Relaxed surfaces of NaIr2Si2 (I4/mmm)

Miller indices refer to the conventional cell with roughly a = 4.1 Å, c = 9.9 Å. A slab's termination, or an adsorbate's site, needn't be the most stable one. Unless it was free, the lattice is the bulk crystal's, which may come from another functional.

A (001) slab (8 Ir, 4 Na and 8 Si atoms), relaxed in r2SCAN:
20
Lattice="5.7619 0 0 0 5.7619 0 0 0 24.6178" pbc="T T F"
Na 0 0 7.497
Si 2.881 0 8.705
Si 0 2.881 8.705
Ir 1.446 1.446 9.892
Ir 4.316 1.446 9.892
Ir 1.446 4.316 9.892
Ir 4.316 4.316 9.892
Si 0 0 11.086
Si 2.881 2.881 11.112
Na 2.881 0 12.309
Na 0 2.881 12.309
Si 0 0 13.506
Si 2.881 2.881 13.532
Ir 1.435 1.435 14.725
Ir 4.327 1.435 14.725
Ir 1.435 4.327 14.725
Ir 4.327 4.327 14.725
Si 2.881 0 15.913
Si 0 2.881 15.913
Na 2.881 2.881 17.121

A (001) slab with CO added as an adsorbate (1 C, 16 Ir, 8 Na, 1 O and 16 Si atoms), relaxed in r2SCAN with the first 22 atoms held:
42
Lattice="5.7619 5.7619 0 -5.7619 5.7619 0 0 0 24.6178" pbc="T T F"
Na 0 0 6.247
Na 0 5.762 6.247
Si 0 2.881 7.455
Si -2.881 5.762 7.455
Si 2.881 5.762 7.455
Si 0 8.643 7.455
Ir -1.446 1.446 8.642
Ir 1.446 1.446 8.642
Ir -4.316 4.316 8.642
Ir -1.446 4.316 8.642
Ir 1.446 4.316 8.642
Ir 4.316 4.316 8.642
Ir -1.446 7.208 8.642
Ir 1.446 7.208 8.642
Si 0 0 9.836
Si 0 5.762 9.836
Si -2.881 2.881 9.862
Si 2.881 2.881 9.862
Na 0 2.881 11.059
Na -2.881 5.762 11.059
Na 2.881 5.762 11.059
Na 0 8.643 11.059
Si -0.002 0.014 12.261
Si -2.868 2.881 12.28
Si 2.874 2.881 12.285
Si -0.002 5.749 12.261
Ir -1.434 1.439 13.491
Ir 1.437 1.438 13.492
Ir -4.313 4.337 13.462
Ir -1.434 4.324 13.491
Ir 1.437 4.325 13.492
Ir 4.321 4.334 13.474
Ir -1.441 7.191 13.474
Ir 1.449 7.188 13.462
Si 0.013 8.644 14.599
Si 0 2.881 14.688
Si -2.881 5.76 14.679
Si 2.881 5.764 14.679
Na -2.791 8.644 16.009
Na 2.733 8.643 16.028
C 0.28 8.645 17.087
O -0.746 8.645 17.634
